Relaxed structures: P-3m1 SrZn2As2(0001) on P2/c InTaO4(010)

5 cells of SrZn2As2(0001) on 3 of InTaO4(010), with [1-100] along [10-1]; the film is strained by +2.3% and −4.3% in the plane and +0.8% along its normal. The learned potential PET-MAD placed the film on the substrate, for up to three pairs of terminations. DFT then relaxed up to 6 Å on each side of the interface, with the rest of the substrate held and the rest of the film rigid, and the same atoms of each slab alone.

The interface (40 As, 24 In, 96 O, 20 Sr, 24 Ta and 40 Zn atoms), relaxed in r2SCAN+rVV10:
244
Lattice="4.957 5.1607 0 -9.5549 5.1607 0 0 0 64" pbc="T T F"
O -3.533 2.278 6.587
O 1.304 2.278 6.587
O -5.965 5.47 6.587
O -1.128 5.47 6.587
O 3.709 5.47 6.587
O -3.414 7.439 6.587
In -4.75 3.875 7.124
In 0.087 3.875 7.124
In -4.631 9.036 7.124
Ta -2.392 1.293 7.705
Ta -7.11 6.453 7.705
Ta -2.272 6.453 7.705
O -1.297 2.853 8.224
O -8.2 4.894 8.225
O -3.363 4.894 8.225
O 1.474 4.893 8.225
O -6.015 8.014 8.224
O -1.177 8.014 8.224
O -3.411 2.276 9.372
O 1.427 2.276 9.372
O -6.087 5.466 9.373
O -1.25 5.466 9.373
O 3.587 5.466 9.373
O -3.291 7.436 9.372
Ta -7.167 3.87 9.819
Ta -2.329 3.87 9.819
Ta 2.508 3.87 9.819
In 0.03 1.29 10.625
In -4.688 6.451 10.625
In 0.149 6.451 10.625
O -1.094 3.086 10.999
O -8.404 4.654 10.999
O -3.566 4.654 10.999
O 1.271 4.653 10.999
O -5.811 8.247 10.999
O -0.974 8.247 10.999
O -3.626 2.07 12.354
O 1.212 2.07 12.354
O -5.869 5.671 12.354
O -1.032 5.671 12.354
O 3.805 5.671 12.354
O -3.506 7.23 12.354
In -4.747 3.87 12.695
In 0.09 3.87 12.695
In -4.628 9.031 12.695
Ta -2.389 1.29 13.554
Ta -7.106 6.451 13.554
Ta -2.269 6.451 13.554
O -1.312 2.906 13.966
O -8.183 4.835 13.966
O -3.346 4.835 13.966
O 1.491 4.835 13.966
O -6.029 8.067 13.966
O -1.192 8.067 13.966
O -3.406 2.255 15.147
O 1.431 2.255 15.147
O -6.089 5.486 15.147
O -1.252 5.486 15.147
O 3.585 5.486 15.147
O -3.286 7.415 15.147
Ta -7.166 3.87 15.559
Ta -2.329 3.87 15.559
Ta 2.508 3.87 15.559
In 0.03 1.29 16.419
In -4.688 6.451 16.419
In 0.15 6.451 16.419
O -1.092 3.091 16.759
O -8.403 4.65 16.759
O -3.566 4.65 16.759
O 1.272 4.65 16.759
O -5.81 8.252 16.759
O -0.972 8.252 16.759
O -3.626 2.07 18.135
O 1.212 2.07 18.135
O -5.869 5.671 18.135
O -1.032 5.671 18.135
O 3.805 5.671 18.135
O -3.506 7.23 18.135
In -4.747 3.87 18.476
In 0.09 3.87 18.476
In -4.628 9.031 18.476
Ta -2.389 1.29 19.336
Ta -7.106 6.451 19.336
Ta -2.269 6.451 19.336
O -1.312 2.906 19.748
O -8.183 4.835 19.748
O -3.346 4.835 19.748
O 1.491 4.835 19.748
O -6.029 8.067 19.748
O -1.192 8.067 19.748
O -3.406 2.255 20.928
O 1.431 2.255 20.928
O -6.089 5.486 20.928
O -1.252 5.486 20.928
O 3.585 5.486 20.928
O -3.286 7.415 20.928
Ta -7.166 3.87 21.34
Ta -2.329 3.87 21.34
Ta 2.508 3.87 21.34
In 0.03 1.29 22.2
In -4.688 6.451 22.2
In 0.15 6.451 22.2
O -1.092 3.091 22.541
O -8.403 4.65 22.541
O -3.566 4.65 22.541
O 1.272 4.65 22.541
O -5.81 8.252 22.541
O -0.972 8.252 22.541
O -3.605 2.066 23.912
O 1.208 2.066 23.939
O -5.881 5.66 23.913
O -1.066 5.662 23.891
O 3.82 5.676 23.9
O -3.535 7.216 23.934
In -4.732 3.862 24.245
In 0.087 3.883 24.238
In -4.637 9.032 24.266
Ta -2.343 1.316 25.112
Ta -7.106 6.434 25.122
Ta -2.303 6.406 25.11
O -1.277 2.917 25.529
O -8.165 4.808 25.528
O -3.341 4.8 25.546
O 1.501 4.857 25.473
O -1.184 8.012 25.46
O -6.061 8.063 25.522
O -3.375 2.296 26.704
O -1.194 5.442 26.668
O -6.018 5.485 26.681
O 3.619 5.468 26.677
O 1.406 2.194 26.806
O -3.283 7.384 26.767
Ta -7.057 3.814 27.062
Ta 2.414 3.879 27.076
Ta -2.276 3.866 27.18
In 0.156 6.478 27.868
In -4.777 6.508 28.042
In 0.029 1.08 28.059
O 1.307 4.827 28.212
O -0.855 8.215 28.197
O -5.906 8.348 28.342
O -1.128 2.939 28.366
O -8.127 4.65 28.367
O -3.343 4.855 28.377
Zn 3.185 3.53 30.289
Zn -7.534 4.466 30.297
Zn -0.832 2.772 30.405
Zn -3.42 5.295 30.409
As -5.748 6.199 30.691
As -0.231 0.268 30.824
Zn 0.325 6.515 30.804
As -1.959 7.21 30.971
As 0.954 4.202 31.173
As -3.034 3.072 31.256
Sr -4.196 7.979 32.93
Sr 1.495 1.801 32.951
Sr -5.303 3.87 33.028
Sr -1.373 4.866 33.117
Sr 2.586 5.915 33.118
As -0.765 2.511 35.034
As 3.115 3.53 34.998
As -7.536 4.586 34.976
As -3.64 5.627 35.004
As 0.273 6.653 35.031
Zn -0.222 0.146 35.74
Zn -3.053 3.242 35.74
Zn 0.841 4.274 35.74
Zn -5.884 6.339 35.74
Zn -1.99 7.371 35.74
Zn -0.762 2.491 37.596
Zn 3.131 3.523 37.596
Zn -7.487 4.555 37.596
Zn -3.593 5.587 37.596
Zn 0.301 6.619 37.596
As -0.189 0.106 38.338
As -3.02 3.203 38.338
As 0.874 4.235 38.338
As -5.85 6.299 38.338
As -1.957 7.331 38.338
Sr 1.455 1.834 40.323
Sr -5.269 3.899 40.323
Sr -1.375 4.931 40.323
Sr 2.518 5.963 40.323
Sr -4.206 8.027 40.323
As -0.794 2.532 42.309
As 3.1 3.564 42.309
As -7.519 4.596 42.309
As -3.625 5.629 42.309
As 0.269 6.661 42.309
Zn -0.222 0.146 43.047
Zn -3.053 3.242 43.047
Zn 0.841 4.274 43.047
Zn -5.884 6.339 43.047
Zn -1.99 7.371 43.047
Zn -0.762 2.491 44.903
Zn 3.131 3.523 44.903
Zn -7.487 4.555 44.903
Zn -3.593 5.587 44.903
Zn 0.301 6.619 44.903
As -0.189 0.106 45.645
As -3.02 3.203 45.645
As 0.874 4.235 45.645
As -5.85 6.299 45.645
As -1.957 7.331 45.645
Sr 1.455 1.834 47.629
Sr -5.269 3.899 47.629
Sr -1.375 4.931 47.629
Sr 2.518 5.963 47.629
Sr -4.206 8.027 47.629
As -0.794 2.532 49.615
As 3.1 3.564 49.615
As -7.519 4.596 49.615
As -3.625 5.629 49.615
As 0.269 6.661 49.615
Zn -0.222 0.146 50.353
Zn -3.053 3.242 50.353
Zn 0.841 4.274 50.353
Zn -5.884 6.339 50.353
Zn -1.99 7.371 50.353
Zn -0.762 2.491 52.209
Zn 3.131 3.523 52.209
Zn -7.487 4.555 52.209
Zn -3.593 5.587 52.209
Zn 0.301 6.619 52.209
As -0.189 0.106 52.951
As -3.02 3.203 52.951
As 0.874 4.235 52.951
As -5.85 6.299 52.951
As -1.957 7.331 52.951
Sr 1.441 1.86 54.934
Sr -5.283 3.925 54.934
Sr -1.389 4.957 54.934
Sr 2.504 5.989 54.934
Sr -4.22 8.053 54.934
As -0.805 2.549 57.055
As 3.089 3.581 57.055
As -7.529 4.614 57.055
As -3.636 5.646 57.055
As 0.258 6.678 57.055
Zn -0.235 0.172 57.42
Zn -3.065 3.269 57.42
Zn 0.829 4.301 57.42
Zn -5.896 6.365 57.42
Zn -2.002 7.397 57.42

The strained slab of P-3m1 SrZn2As2(0001) alone (40 As, 20 Sr and 40 Zn atoms), relaxed in r2SCAN+rVV10:
100
Lattice="4.957 5.1607 0 -9.5549 5.1607 0 0 0 40.32" pbc="T T F"
Zn -0.742 2.438 6.714
Zn 3.151 3.472 6.713
Zn -7.465 4.503 6.715
Zn -3.574 5.535 6.715
Zn 0.32 6.568 6.713
As -3.006 3.16 7.085
As 0.889 4.195 7.085
As 4.782 5.225 7.088
As -5.836 6.258 7.086
As -1.942 7.289 7.086
Sr 1.476 1.786 9.209
Sr -5.248 3.851 9.209
Sr -1.354 4.884 9.209
Sr 2.539 5.915 9.21
Sr -4.185 7.979 9.208
As -0.786 2.511 11.194
As 3.108 3.544 11.194
As -7.51 4.575 11.194
As -3.616 5.607 11.194
As 0.278 6.639 11.194
Zn -0.218 0.138 11.926
Zn -3.048 3.234 11.926
Zn 0.846 4.266 11.926
Zn -5.879 6.331 11.926
Zn -1.985 7.363 11.926
Zn -0.758 2.483 13.783
Zn 3.136 3.515 13.783
Zn -7.482 4.547 13.783
Zn -3.588 5.579 13.783
Zn 0.306 6.612 13.783
As -3.015 3.195 14.524
As 0.879 4.227 14.524
As 4.772 5.259 14.524
As -5.846 6.291 14.524
As -1.952 7.323 14.524
Sr 1.46 1.826 16.509
Sr -5.264 3.891 16.509
Sr -1.371 4.923 16.509
Sr 2.523 5.955 16.509
Sr -4.201 8.019 16.509
As -0.789 2.524 18.495
As 3.104 3.556 18.495
As -7.514 4.589 18.495
As -3.62 5.621 18.495
As 0.274 6.653 18.495
Zn -0.218 0.138 19.233
Zn -3.048 3.234 19.233
Zn 0.846 4.266 19.233
Zn -5.879 6.331 19.233
Zn -1.985 7.363 19.233
Zn -0.758 2.483 21.089
Zn 3.136 3.515 21.089
Zn -7.482 4.547 21.089
Zn -3.588 5.579 21.089
Zn 0.306 6.612 21.089
As -3.015 3.195 21.831
As 0.879 4.227 21.831
As 4.772 5.259 21.831
As -5.846 6.291 21.831
As -1.952 7.323 21.831
Sr 1.46 1.826 23.816
Sr -5.264 3.891 23.816
Sr -1.371 4.923 23.816
Sr 2.523 5.955 23.816
Sr -4.201 8.019 23.816
As -0.789 2.524 25.802
As 3.104 3.556 25.802
As -7.514 4.589 25.802
As -3.62 5.621 25.802
As 0.274 6.653 25.802
Zn -0.218 0.138 26.539
Zn -3.048 3.234 26.539
Zn 0.846 4.266 26.539
Zn -5.879 6.331 26.539
Zn -1.985 7.363 26.539
Zn -0.758 2.483 28.396
Zn 3.136 3.515 28.396
Zn -7.482 4.547 28.396
Zn -3.588 5.579 28.396
Zn 0.306 6.612 28.396
As -3.015 3.195 29.137
As 0.879 4.227 29.137
As 4.772 5.259 29.137
As -5.846 6.291 29.137
As -1.952 7.323 29.137
Sr 1.446 1.852 31.121
Sr -5.279 3.917 31.121
Sr -1.385 4.949 31.121
Sr 2.509 5.981 31.121
Sr -4.215 8.045 31.121
As -0.8 2.541 33.241
As 3.094 3.573 33.241
As -7.525 4.606 33.241
As -3.631 5.638 33.241
As 0.263 6.67 33.241
Zn -0.23 0.164 33.607
Zn -3.06 3.261 33.607
Zn 0.833 4.293 33.607
Zn -5.891 6.357 33.607
Zn -1.997 7.389 33.607
